Relaxed crystal structures

Ag2Ba2MnO2Se2 (I4/mmm), relaxed in r2SCAN:
{"group": "I4/mmm", "cell": {"a": 4.28, "c": 20.015}, "sites": [["Ba", "4e", 0, 0, 0.4128], ["Mn", "2a", 0, 0, 0], ["O", "4c", 0, 0.5, 0], ["Ag", "4d", 0, 0.5, 0.25], ["Se", "4e", 0, 0, 0.1621]]}

Ba2CrZn2As2O2 (I4/mmm), relaxed in r2SCAN:
{"group": "I4/mmm", "cell": {"a": 4.118, "c": 20.387}, "sites": [["Ba", "4e", 0, 0, 0.4102], ["Cr", "2a", 0, 0, 0], ["O", "4c", 0, 0.5, 0], ["Zn", "4d", 0, 0.5, 0.25], ["As", "4e", 0, 0, 0.176]]}

Ba2MnZn2P2O2 (I4/mmm), relaxed in r2SCAN:
{"group": "I4/mmm", "cell": {"a": 4.164, "c": 19.177}, "sites": [["Ba", "4e", 0, 0, 0.4061], ["Mn", "2a", 0, 0, 0], ["O", "4c", 0, 0.5, 0], ["Zn", "4d", 0, 0.5, 0.25], ["P", "4e", 0, 0, 0.1786]]}

Ba2Cu2MnO2Te2 (I4/mmm), relaxed in r2SCAN:
{"group": "I4/mmm", "cell": {"a": 4.319, "c": 20.117}, "sites": [["Ba", "4e", 0, 0, 0.4138], ["Mn", "2a", 0, 0, 0], ["O", "4c", 0, 0.5, 0], ["Cu", "4d", 0, 0.5, 0.25], ["Te", "4e", 0, 0, 0.1735]]}

Sr2Cu2MnO2Se2 (I4/mmm), relaxed in r2SCAN:
{"group": "I4/mmm", "cell": {"a": 4.111, "c": 18.235}, "sites": [["Sr", "4e", 0, 0, 0.4114], ["Mn", "2a", 0, 0, 0], ["O", "4c", 0, 0.5, 0], ["Cu", "4d", 0, 0.5, 0.25], ["Se", "4e", 0, 0, 0.1703]]}

Sr2MnZn2Sb2O2 (I4/mmm), relaxed in r2SCAN:
{"group": "I4/mmm", "cell": {"a": 4.249, "c": 19.775}, "sites": [["Sr", "4e", 0, 0, 0.4189], ["Mn", "2a", 0, 0, 0], ["O", "4c", 0, 0.5, 0], ["Zn", "4d", 0, 0.5, 0.25], ["Sb", "4e", 0, 0, 0.1655]]}

Ba2MnHg2As2O2 (I4/mmm), relaxed in r2SCAN:
{"group": "I4/mmm", "cell": {"a": 4.371, "c": 19.678}, "sites": [["Ba", "4e", 0, 0, 0.412], ["Mn", "2a", 0, 0, 0], ["O", "4c", 0, 0.5, 0], ["Hg", "4d", 0, 0.5, 0.25], ["As", "4e", 0, 0, 0.1613]]}

Ba2CrCd2Sb2O2 (I4/mmm), relaxed in r2SCAN:
{"group": "I4/mmm", "cell": {"a": 4.363, "c": 21.705}, "sites": [["Ba", "4e", 0, 0, 0.4193], ["Cr", "2a", 0, 0, 0], ["O", "4c", 0, 0.5, 0], ["Cd", "4d", 0, 0.5, 0.25], ["Sb", "4e", 0, 0, 0.1624]]}

Sr2MnCd2As2O2 (I4/mmm), relaxed in r2SCAN:
{"group": "I4/mmm", "cell": {"a": 4.24, "c": 19.404}, "sites": [["Sr", "4e", 0, 0, 0.4183], ["Mn", "2a", 0, 0, 0], ["O", "4c", 0, 0.5, 0], ["Cd", "4d", 0, 0.5, 0.25], ["As", "4e", 0, 0, 0.159]]}

Ba2CrF6 (I4/mmm), relaxed in r2SCAN:
{"group": "I4/mmm", "cell": {"a": 4.241, "c": 15.484}, "sites": [["Ba", "4e", 0, 0, 0.3483], ["Cr", "2a", 0, 0, 0], ["F", "4c", 0, 0.5, 0], ["F", "4d", 0, 0.5, 0.25], ["F", "4e", 0, 0, 0.1253]]}

Sr2CrZn2As2O2 (I4/mmm), relaxed in r2SCAN:
{"group": "I4/mmm", "cell": {"a": 4.044, "c": 19.309}, "sites": [["Sr", "4e", 0, 0, 0.4138], ["Cr", "2a", 0, 0, 0], ["O", "4c", 0, 0.5, 0], ["Zn", "4d", 0, 0.5, 0.25], ["As", "4e", 0, 0, 0.1695]]}
